Relaxed structures: C2/m In2Si2O7(010) on Fm-3m GeTe(111)

3 cells of In2Si2O7(010) on 6 of GeTe(111), with [101] along [1-21]; the film is strained by +4.0% and −3.5% in the plane and −0.6% along its normal. The learned potential PET-MAD placed the film on the substrate, for up to three pairs of terminations. DFT then relaxed up to 6 Å on each side of the interface, with the rest of the substrate held and the rest of the film rigid, and the same atoms of each slab alone.

The interface (42 Ge, 30 In, 105 O, 30 Si and 42 Te atoms), relaxed in r2SCAN+rVV10:
249
Lattice="0 7.2808 0 -12.6107 0 0 0 0 60.48" pbc="T T F"
Ge -10.495 6.057 7.715
Ge -6.291 6.057 7.715
Ge -2.088 6.057 7.715
Te -10.505 1.146 9.105
Te -6.301 1.146 9.105
Te -2.098 1.146 9.105
Te -12.596 4.823 9.086
Te -8.393 4.823 9.086
Te -4.189 4.823 9.086
Ge -12.603 0.042 10.639
Ge -8.399 0.042 10.639
Ge -4.196 0.042 10.639
Ge -10.504 3.708 11.157
Ge -6.301 3.708 11.157
Ge -2.097 3.708 11.157
Te -12.607 2.41 12.622
Te -8.403 2.41 12.622
Te -4.2 2.41 12.622
Te -10.508 6.015 12.707
Te -6.304 6.015 12.707
Te -2.101 6.015 12.707
Ge -10.509 1.214 14.389
Ge -6.305 1.214 14.389
Ge -2.102 1.214 14.389
Ge -8.407 4.854 14.389
Ge -4.204 4.854 14.389
Ge 0 4.854 14.389
Te -8.407 0 16.105
Te -4.204 0 16.105
Te 0 0 16.105
Te -10.509 3.64 16.105
Te -6.305 3.64 16.105
Te -2.102 3.64 16.105
Ge -8.407 2.427 17.821
Ge -4.204 2.427 17.821
Ge 0 2.427 17.821
Ge -10.509 6.067 17.821
Ge -6.305 6.067 17.821
Ge -2.102 6.067 17.821
Te -10.509 1.214 19.538
Te -6.305 1.214 19.538
Te -2.102 1.214 19.538
Te -8.407 4.854 19.538
Te -4.204 4.854 19.538
Te 0 4.854 19.538
Ge -8.407 0 21.254
Ge -4.204 0 21.254
Ge 0 0 21.254
Ge -10.509 3.64 21.254
Ge -6.305 3.64 21.254
Ge -2.102 3.64 21.254
Te -8.407 2.427 22.97
Te -4.204 2.427 22.97
Te 0 2.427 22.97
Te -10.509 6.067 22.97
Te -6.305 6.067 22.97
Te -2.102 6.067 22.97
Ge -10.509 1.214 24.686
Ge -6.305 1.214 24.686
Ge -2.102 1.214 24.686
Ge -8.407 4.854 24.686
Ge -4.204 4.854 24.686
Ge 0 4.854 24.686
Te -6.346 3.639 26.328
Te -8.463 0.027 26.395
Te 0.001 0.01 26.378
Te -4.143 0.055 26.406
Te -2.127 3.623 26.386
Te -10.569 3.68 26.435
Ge -1.988 6.055 27.857
Ge -10.314 5.974 27.994
Ge -6.285 6.019 28
Ge -4.007 2.415 28.215
Ge -12.507 2.407 28.375
Ge -8.535 2.417 28.479
Te -6.389 1.131 29.749
Te -4.194 4.982 29.656
Te -8.225 4.967 29.758
Te -2.152 1.092 29.905
Te -12.581 4.735 29.938
Te -10.58 1.375 30.149
Ge -1.875 3.355 31.262
Ge -5.802 3.908 31.528
Ge -9.822 5.899 31.862
In -11.244 3.216 32.337
In -2.727 5.784 32.407
In -6.858 0.987 32.457
O -0.775 2.703 32.714
O -0.761 6.435 32.714
O -8.924 0.035 32.826
O -4.884 1.743 32.786
O -9.212 4.201 32.802
O -4.949 5.091 32.755
O -10.474 2.076 34.02
O -7.777 2.161 34.012
O -11.942 4.514 34.027
Si -12.529 6.062 34.028
O -3.587 6.961 34.032
Si -9.846 0.576 34.117
Si -4.102 1.248 34.106
Si -8.34 3.7 34.1
O -11.126 6.887 34.087
O -6.311 7.004 34.101
Si -1.49 3.031 34.18
O -2.143 4.514 34.165
O -7.004 4.572 34.224
Si -5.693 5.502 34.171
O -2.722 2.029 34.329
O -0.547 2.612 35.441
O -0.711 6.487 35.42
O -9.028 0.238 35.49
O -4.964 1.617 35.471
O -9.161 4.038 35.475
O -4.822 5.088 35.482
In -6.999 0.954 35.748
In -11.179 3.36 35.707
In -2.77 5.806 35.73
In -0.653 0.907 36.706
In -4.854 3.345 36.713
In -9.077 5.773 36.728
O -2.692 0.195 37.014
O -11.233 1.662 37.009
O -6.909 2.64 37.005
O -2.835 4.095 37.018
O -11.108 5.049 37.011
O -7.044 6.519 37.015
Si -3.537 0.607 38.358
Si -10.402 1.248 38.359
O -9.071 2.14 38.361
O -4.119 2.134 38.358
O -1.415 2.146 38.358
Si -7.74 3.034 38.358
Si -1.994 3.674 38.359
O -8.323 4.561 38.358
O -5.619 4.572 38.358
O -0.663 4.567 38.361
Si -11.944 5.46 38.358
Si -6.198 6.101 38.359
O -12.527 6.988 38.358
O -9.822 6.999 38.358
O -4.867 6.994 38.361
O -2.699 0.192 39.707
O -11.239 1.662 39.708
O -6.903 2.619 39.707
O -2.832 4.089 39.708
O -11.106 5.045 39.707
O -7.035 6.516 39.708
In -0.663 0.927 40.004
In -4.867 3.354 40.004
In -9.07 5.781 40.004
In -6.968 0.926 40.997
In -11.172 3.353 40.997
In -2.765 5.78 40.997
O -9.006 0.193 41.293
O -4.934 1.664 41.297
O -0.599 2.62 41.293
O -9.137 4.091 41.297
O -4.802 5.047 41.293
O -0.73 6.518 41.297
Si -9.842 0.607 42.643
Si -4.096 1.248 42.644
O -10.425 2.134 42.643
O -7.72 2.146 42.644
O -2.765 2.14 42.646
Si -1.435 3.034 42.643
Si -8.3 3.674 42.644
O -11.924 4.572 42.644
O -6.969 4.567 42.646
O -2.018 4.561 42.643
Si -5.638 5.46 42.643
Si -12.503 6.101 42.644
O -11.172 6.994 42.646
O -6.221 6.988 42.643
O -3.517 6.999 42.644
O -9.004 0.192 43.992
O -4.933 1.662 43.993
O -0.597 2.619 43.992
O -9.137 4.089 43.993
O -4.801 5.045 43.992
O -0.73 6.516 43.993
In -6.969 0.927 44.289
In -11.172 3.354 44.289
In -2.765 5.781 44.289
In -0.663 0.926 45.282
In -4.866 3.353 45.282
In -9.07 5.78 45.282
O -2.7 0.193 45.578
O -11.239 1.664 45.582
O -6.904 2.62 45.578
O -2.832 4.091 45.582
O -11.108 5.047 45.578
O -7.035 6.518 45.582
Si -3.537 0.607 46.928
Si -10.402 1.248 46.929
O -9.071 2.14 46.931
O -4.119 2.134 46.928
O -1.415 2.146 46.928
Si -7.74 3.034 46.928
Si -1.994 3.674 46.929
O -8.323 4.561 46.928
O -5.619 4.572 46.928
O -0.663 4.567 46.931
Si -11.944 5.46 46.928
Si -6.198 6.101 46.929
O -12.527 6.988 46.928
O -9.822 6.999 46.928
O -4.867 6.994 46.931
O -2.684 0.185 48.258
O -11.256 1.669 48.259
O -6.887 2.612 48.258
O -2.849 4.096 48.259
O -11.091 5.038 48.258
O -7.052 6.523 48.259
In -0.664 0.927 48.6
In -4.868 3.354 48.6
In -9.072 5.781 48.6
In -6.969 0.927 49.508
In -11.173 3.354 49.508
In -2.766 5.781 49.508
O -9.018 0.097 49.985
O -4.922 1.757 49.987
O -0.61 2.523 49.985
O -9.126 4.184 49.987
O -4.814 4.95 49.985
O -0.719 6.611 49.987
O -10.476 2.057 51.072
O -7.669 2.224 51.071
O -2.069 4.484 51.072
O -11.872 4.651 51.071
O -6.272 6.91 51.072
O -3.465 7.078 51.071
Si -9.832 0.572 51.336
Si -4.106 1.283 51.338
Si -1.425 2.999 51.336
Si -8.31 3.71 51.338
Si -5.628 5.426 51.336
Si -12.514 6.137 51.338
O -2.765 2.14 51.603
O -6.969 4.567 51.603
O -11.172 6.994 51.603
In -6.969 0.928 52.576
In -11.173 3.355 52.576
In -2.766 5.782 52.576
O -8.926 0.457 52.702
O -5.012 1.396 52.702
O -0.519 2.884 52.702
O -9.215 3.823 52.702
O -4.723 5.311 52.702
O -0.808 6.25 52.702

The strained slab of C2/m In2Si2O7(010) alone (30 In, 105 O and 30 Si atoms), relaxed in r2SCAN+rVV10:
165
Lattice="0 7.2808 0 -12.6107 0 0 0 0 33.6" pbc="T T F"
O -8.889 0.452 6.742
O -4.966 1.397 6.741
O -0.483 2.879 6.742
O -9.169 3.824 6.742
O -4.686 5.305 6.742
O -0.762 6.25 6.742
In -6.928 0.924 6.861
In -11.131 3.351 6.862
In -2.724 5.778 6.862
O -2.724 2.138 7.852
O -6.928 4.565 7.852
O -11.131 6.992 7.852
Si -9.792 0.571 8.108
Si -4.064 1.278 8.108
Si -1.385 2.998 8.108
Si -8.268 3.705 8.107
Si -5.588 5.424 8.108
Si -12.471 6.132 8.107
O -10.438 2.058 8.369
O -7.622 2.217 8.369
O -2.031 4.485 8.369
O -11.826 4.644 8.369
O -6.235 6.912 8.369
O -3.418 7.072 8.369
O -8.982 0.102 9.466
O -4.873 1.748 9.465
O -0.575 2.529 9.466
O -9.077 4.175 9.465
O -4.779 4.955 9.466
O -0.67 6.602 9.465
In -6.928 0.924 9.935
In -11.131 3.352 9.935
In -2.724 5.779 9.935
In -0.623 0.924 10.84
In -4.826 3.352 10.84
In -9.03 5.778 10.84
O -2.643 0.184 11.184
O -11.214 1.667 11.186
O -6.846 2.61 11.184
O -2.807 4.094 11.186
O -11.05 5.037 11.184
O -7.01 6.521 11.186
Si -3.495 0.605 12.515
Si -10.36 1.246 12.516
O -9.029 2.138 12.518
O -4.078 2.132 12.515
O -1.373 2.143 12.515
Si -7.699 3.032 12.515
Si -1.953 3.672 12.516
O -8.281 4.559 12.515
O -5.577 4.57 12.515
O -0.622 4.565 12.518
Si -11.902 5.458 12.515
Si -6.156 6.099 12.516
O -12.485 6.986 12.515
O -9.78 6.997 12.515
O -4.825 6.992 12.518
O -2.657 0.19 13.864
O -11.197 1.66 13.865
O -6.861 2.617 13.864
O -2.79 4.087 13.865
O -11.064 5.043 13.864
O -6.993 6.514 13.865
In -0.622 0.925 14.161
In -4.825 3.352 14.161
In -9.029 5.779 14.161
In -6.926 0.924 15.154
In -11.13 3.351 15.154
In -2.723 5.778 15.154
O -8.964 0.191 15.45
O -0.557 2.618 15.45
O -4.761 5.045 15.45
O -4.892 1.662 15.454
O -9.095 4.089 15.454
O -0.688 6.516 15.454
Si -9.8 0.605 16.8
Si -4.054 1.246 16.801
O -10.383 2.132 16.8
O -7.679 2.143 16.8
O -2.724 2.138 16.802
Si -1.393 3.032 16.8
Si -8.258 3.672 16.801
O -11.882 4.57 16.8
O -6.927 4.565 16.802
O -1.976 4.559 16.8
Si -5.597 5.458 16.8
Si -12.461 6.099 16.801
O -11.131 6.992 16.802
O -6.179 6.986 16.8
O -3.475 6.997 16.8
O -8.963 0.19 18.148
O -4.892 1.66 18.15
O -0.555 2.617 18.148
O -9.095 4.087 18.15
O -4.759 5.043 18.148
O -0.688 6.514 18.15
In -6.927 0.925 18.446
In -11.13 3.352 18.446
In -2.723 5.779 18.446
In -0.621 0.924 19.439
In -4.825 3.351 19.439
In -9.028 5.778 19.439
O -2.659 0.191 19.735
O -11.197 1.662 19.738
O -6.862 2.618 19.735
O -2.79 4.089 19.738
O -11.066 5.045 19.735
O -6.994 6.516 19.738
Si -3.495 0.605 21.085
Si -10.36 1.246 21.086
O -9.029 2.138 21.087
O -4.078 2.132 21.085
O -1.373 2.143 21.085
Si -7.699 3.032 21.085
Si -1.953 3.672 21.086
O -8.281 4.559 21.085
O -5.577 4.57 21.085
O -0.622 4.565 21.087
Si -11.902 5.458 21.085
Si -6.156 6.099 21.086
O -12.485 6.986 21.085
O -9.78 6.997 21.085
O -4.825 6.992 21.087
O -2.642 0.183 22.415
O -11.214 1.667 22.416
O -6.846 2.61 22.415
O -2.807 4.094 22.416
O -11.049 5.037 22.415
O -7.011 6.521 22.416
In -0.623 0.925 22.757
In -4.826 3.352 22.757
In -9.03 5.779 22.757
In -6.928 0.925 23.665
In -11.131 3.352 23.665
In -2.724 5.779 23.665
O -8.976 0.095 24.142
O -4.881 1.755 24.144
O -0.569 2.521 24.142
O -9.084 4.182 24.144
O -4.772 4.948 24.142
O -0.677 6.609 24.144
O -10.434 2.055 25.228
O -7.627 2.222 25.227
O -2.027 4.482 25.228
O -11.83 4.649 25.227
O -6.231 6.908 25.228
O -3.423 7.076 25.227
Si -9.79 0.57 25.493
Si -4.065 1.281 25.494
Si -1.383 2.997 25.493
Si -8.268 3.708 25.494
Si -5.586 5.424 25.493
Si -12.472 6.135 25.494
O -2.724 2.138 25.759
O -6.927 4.565 25.759
O -11.131 6.992 25.759
In -6.928 0.926 26.733
In -11.131 3.353 26.733
In -2.724 5.78 26.733
O -8.885 0.455 26.858
O -4.97 1.394 26.858
O -0.477 2.882 26.858
O -9.174 3.821 26.858
O -4.681 5.309 26.858
O -0.767 6.248 26.858
